Relaxed structures from a DFT study of Al(CH3) adsorbed on Al-terminated Al3Ti(110)

They can include metastable forms and reference structures, such as a clean host or a free molecule. Learned potentials proposed many of the starting structures, and made any amorphous part.

A slab (Al67CH3Ti18), relaxed in rev-vdW-DF2 with the first 48 atoms held:
89
Lattice="10.842 0 0 -2.7105 12.9145 0 0 0 25" pbc="T T F"
Al 1.355 2.152 6
Al 4.066 2.152 6
Al 6.776 2.152 6
Al 9.487 2.152 6
Al -1.355 6.457 6
Al 1.355 6.457 6
Al 4.066 6.457 6
Al 6.776 6.457 6
Al -1.355 10.762 6
Al 1.355 10.762 6
Al 4.066 10.762 6
Al 6.776 10.762 6
Al 0 0 7.355
Ti 2.711 0 7.355
Al 5.421 0 7.355
Ti 8.132 0 7.355
Ti 0 4.305 7.355
Al 2.71 4.305 7.355
Ti 5.421 4.305 7.355
Al 8.132 4.305 7.355
Al 0 8.61 7.355
Ti 2.711 8.61 7.355
Al 5.421 8.61 7.355
Ti 8.131 8.61 7.355
Al 1.355 2.152 8.71
Al 4.066 2.152 8.71
Al 6.776 2.152 8.71
Al 9.487 2.152 8.71
Al -1.355 6.457 8.71
Al 1.355 6.457 8.71
Al 4.066 6.457 8.71
Al 6.776 6.457 8.71
Al -1.355 10.762 8.71
Al 1.355 10.762 8.71
Al 4.066 10.762 8.71
Al 6.776 10.762 8.71
Ti 0 0 10.066
Al 2.711 0 10.066
Ti 5.421 0 10.066
Al 8.132 0 10.066
Al 0 4.305 10.066
Ti 2.71 4.305 10.066
Al 5.421 4.305 10.066
Ti 8.132 4.305 10.066
Ti 0 8.61 10.066
Al 2.711 8.61 10.066
Ti 5.421 8.61 10.066
Al 8.131 8.61 10.066
Al 1.354 2.155 11.408
Al 4.065 2.154 11.407
Al 6.778 2.155 11.403
Al 9.485 2.157 11.406
Al -1.355 6.458 11.406
Al 1.355 6.457 11.408
Al 4.065 6.456 11.405
Al 6.776 6.457 11.407
Al -1.355 10.76 11.407
Al 1.355 10.76 11.408
Al 4.067 10.758 11.406
Al 6.774 10.759 11.403
Ti 2.71 0 12.791
Ti 8.131 0 12.781
Ti 0.001 4.309 12.785
Ti 5.419 4.308 12.785
Ti 2.707 8.604 12.784
Ti 8.131 8.607 12.786
Al 0.02 0.001 12.91
Al 2.69 12.913 12.914
Al 2.71 4.308 12.966
Al 8.131 4.311 12.964
Al -0.002 8.605 12.966
Al 5.42 8.603 12.963
Al 6.735 2.201 14.039
Al 9.525 2.197 14.043
Al 4.021 10.708 14.042
Al 6.812 10.72 14.04
Al 1.363 2.147 14.064
Al 4.053 2.145 14.062
Al 1.353 6.457 14.062
Al 4.067 6.458 14.06
Al 6.775 6.457 14.06
Al 9.483 6.456 14.06
Al -1.347 10.769 14.062
Al 1.343 10.766 14.064
Al 5.382 12.911 15.352
C 5.313 12.904 17.319
H 6.976 0.003 17.66
H 8.526 0.872 17.743
H 5.79 12.004 17.736

A slab (Al67CH3Ti18), relaxed in rev-vdW-DF2 with the first 48 atoms held:
89
Lattice="10.842 0 0 -2.7105 12.9145 0 0 0 25" pbc="T T F"
Al 1.355 2.152 6
Al 4.066 2.152 6
Al 6.776 2.152 6
Al 9.487 2.152 6
Al -1.355 6.457 6
Al 1.355 6.457 6
Al 4.066 6.457 6
Al 6.776 6.457 6
Al -1.355 10.762 6
Al 1.355 10.762 6
Al 4.066 10.762 6
Al 6.776 10.762 6
Al 0 0 7.355
Ti 2.711 0 7.355
Al 5.421 0 7.355
Ti 8.132 0 7.355
Ti 0 4.305 7.355
Al 2.71 4.305 7.355
Ti 5.421 4.305 7.355
Al 8.132 4.305 7.355
Al 0 8.61 7.355
Ti 2.711 8.61 7.355
Al 5.421 8.61 7.355
Ti 8.131 8.61 7.355
Al 1.355 2.152 8.71
Al 4.066 2.152 8.71
Al 6.776 2.152 8.71
Al 9.487 2.152 8.71
Al -1.355 6.457 8.71
Al 1.355 6.457 8.71
Al 4.066 6.457 8.71
Al 6.776 6.457 8.71
Al -1.355 10.762 8.71
Al 1.355 10.762 8.71
Al 4.066 10.762 8.71
Al 6.776 10.762 8.71
Ti 0 0 10.066
Al 2.711 0 10.066
Ti 5.421 0 10.066
Al 8.132 0 10.066
Al 0 4.305 10.066
Ti 2.71 4.305 10.066
Al 5.421 4.305 10.066
Ti 8.132 4.305 10.066
Ti 0 8.61 10.066
Al 2.711 8.61 10.066
Ti 5.421 8.61 10.066
Al 8.131 8.61 10.066
Al 1.349 2.14 11.416
Al 4.074 2.14 11.415
Al 6.782 2.158 11.407
Al 9.482 2.159 11.409
Al 1.348 6.469 11.415
Al 4.073 6.47 11.416
Al 6.782 6.451 11.409
Al 9.482 6.451 11.407
Al -1.355 10.761 11.407
Al 1.355 10.762 11.401
Al 4.065 10.763 11.407
Al 6.776 10.762 11.413
Al 2.714 4.306 12.653
Ti 8.132 0.005 12.784
Ti 5.398 4.303 12.848
Ti 2.711 8.626 12.773
Ti 8.13 8.604 12.784
Ti -0.001 12.899 12.773
Ti 0.026 4.306 12.853
Al 8.132 4.305 12.974
Al -0.005 8.637 12.951
Al 5.424 8.639 12.959
Al 2.715 12.889 12.952
Al 8.127 12.884 12.958
Al 1.367 2.1 14.072
Al 4.05 2.105 14.073
Al 6.777 2.131 14.06
Al 9.488 2.13 14.06
Al -1.357 6.479 14.059
Al 1.37 6.51 14.072
Al 4.051 6.506 14.073
Al 6.773 6.479 14.061
Al -1.363 10.76 14.067
Al 1.355 10.763 14.061
Al 4.073 10.765 14.067
Al 6.776 10.762 14.074
Al 2.69 4.303 15.193
C 2.734 4.306 17.172
H 3.72 4.645 17.521
H 2.548 3.297 17.567
H 1.968 4.989 17.569

A slab (Al67CH3Ti18), relaxed in rev-vdW-DF2 with the first 48 atoms held:
89
Lattice="10.842 0 0 -2.7105 12.9145 0 0 0 25" pbc="T T F"
Al 1.355 2.152 6
Al 4.066 2.152 6
Al 6.776 2.152 6
Al 9.487 2.152 6
Al -1.355 6.457 6
Al 1.355 6.457 6
Al 4.066 6.457 6
Al 6.776 6.457 6
Al -1.355 10.762 6
Al 1.355 10.762 6
Al 4.066 10.762 6
Al 6.776 10.762 6
Al 0 0 7.355
Ti 2.711 0 7.355
Al 5.421 0 7.355
Ti 8.132 0 7.355
Ti 0 4.305 7.355
Al 2.71 4.305 7.355
Ti 5.421 4.305 7.355
Al 8.132 4.305 7.355
Al 0 8.61 7.355
Ti 2.711 8.61 7.355
Al 5.421 8.61 7.355
Ti 8.131 8.61 7.355
Al 1.355 2.152 8.71
Al 4.066 2.152 8.71
Al 6.776 2.152 8.71
Al 9.487 2.152 8.71
Al -1.355 6.457 8.71
Al 1.355 6.457 8.71
Al 4.066 6.457 8.71
Al 6.776 6.457 8.71
Al -1.355 10.762 8.71
Al 1.355 10.762 8.71
Al 4.066 10.762 8.71
Al 6.776 10.762 8.71
Ti 0 0 10.066
Al 2.711 0 10.066
Ti 5.421 0 10.066
Al 8.132 0 10.066
Al 0 4.305 10.066
Ti 2.71 4.305 10.066
Al 5.421 4.305 10.066
Ti 8.132 4.305 10.066
Ti 0 8.61 10.066
Al 2.711 8.61 10.066
Ti 5.421 8.61 10.066
Al 8.131 8.61 10.066
Al 1.355 2.152 11.413
Al 4.066 2.152 11.407
Al 6.776 2.153 11.401
Al 9.486 2.153 11.407
Al 4.059 6.446 11.416
Al 6.785 6.444 11.416
Al -1.349 6.463 11.407
Al 1.35 6.464 11.409
Al -1.349 10.755 11.409
Al 1.351 10.757 11.407
Al 4.058 10.774 11.415
Al 6.784 10.775 11.416
Al 5.428 8.61 12.654
Ti 8.131 0.016 12.773
Ti -0.001 4.31 12.784
Ti 5.42 4.289 12.773
Ti 8.111 8.608 12.845
Ti -0.002 12.909 12.784
Al 5.414 0.028 12.95
Ti 2.738 8.611 12.855
Al 0.002 0.029 12.96
Al 2.705 4.273 12.957
Al 8.134 4.28 12.953
Al 0.002 8.61 12.974
Al 4.056 2.15 14.067
Al 1.353 2.152 14.074
Al 6.775 2.153 14.061
Al 9.493 2.155 14.067
Al 1.355 6.434 14.06
Al 4.075 6.401 14.071
Al 6.758 6.413 14.074
Al 9.485 6.437 14.06
Al -1.361 10.783 14.061
Al 1.351 10.785 14.059
Al 4.078 10.819 14.071
Al 6.76 10.807 14.074
Al 5.368 8.609 15.194
C 5.437 8.613 17.172
H 6.484 8.67 17.506
H 4.989 7.694 17.576
H 4.893 9.48 17.575
